Relaxed structures: Pt3PdNi4

In Pt3PdNi4, every Ni atom was replaced by Fe or Co. Each began in the structure of Pt3PdNi4, and the atoms and the lattice relaxed within its symmetry.

Pt3PdNi4 (P4mm), spin-polarized, relaxed in LDA:
{"group": "P4mm", "cell": {"a": 2.66, "c": 14.038}, "sites": [["Ni", "1a", 0, 0, 0.0002], ["Ni", "1a", 0, 0, 0.2513], ["Ni", "1a", 0, 0, 0.5028], ["Ni", "1b", 0.5, 0.5, 0.607], ["Pd", "1a", 0, 0, 0.7308], ["Pt", "1b", 0.5, 0.5, 0.1256], ["Pt", "1b", 0.5, 0.5, 0.3774], ["Pt", "1b", 0.5, 0.5, 0.8756]]}

Pt3PdNi4 (P4mm), spin-polarized, relaxed in r2SCAN:
{"group": "P4mm", "cell": {"a": 2.708, "c": 14.221}, "sites": [["Ni", "1a", 0, 0, 0.2515], ["Ni", "1a", 0, 0, 0.5033], ["Ni", "1a", 0, 0, 0.9997], ["Ni", "1b", 0.5, 0.5, 0.6066], ["Pd", "1a", 0, 0, 0.7304], ["Pt", "1b", 0.5, 0.5, 0.1256], ["Pt", "1b", 0.5, 0.5, 0.3772], ["Pt", "1b", 0.5, 0.5, 0.8764]]}

Pt3PdFe4 (P4mm), spin-polarized, relaxed in LDA:
{"group": "P4mm", "cell": {"a": 2.663, "c": 14.622}, "sites": [["Fe", "1a", 0, 0, 0.2491], ["Fe", "1a", 0, 0, 0.5001], ["Fe", "1a", 0, 0, 0.9979], ["Fe", "1b", 0.5, 0.5, 0.6135], ["Pd", "1a", 0, 0, 0.7341], ["Pt", "1b", 0.5, 0.5, 0.124], ["Pt", "1b", 0.5, 0.5, 0.376], ["Pt", "1b", 0.5, 0.5, 0.8761]]}

Pt3PdFe4 (P4mm), spin-polarized, relaxed in r2SCAN:
{"group": "P4mm", "cell": {"a": 2.75, "c": 14.636}, "sites": [["Fe", "1a", 0, 0, 0.2501], ["Fe", "1a", 0, 0, 0.5008], ["Fe", "1a", 0, 0, 0.997], ["Fe", "1b", 0.5, 0.5, 0.6133], ["Pd", "1a", 0, 0, 0.7324], ["Pt", "1b", 0.5, 0.5, 0.1235], ["Pt", "1b", 0.5, 0.5, 0.3785], ["Pt", "1b", 0.5, 0.5, 0.875]]}
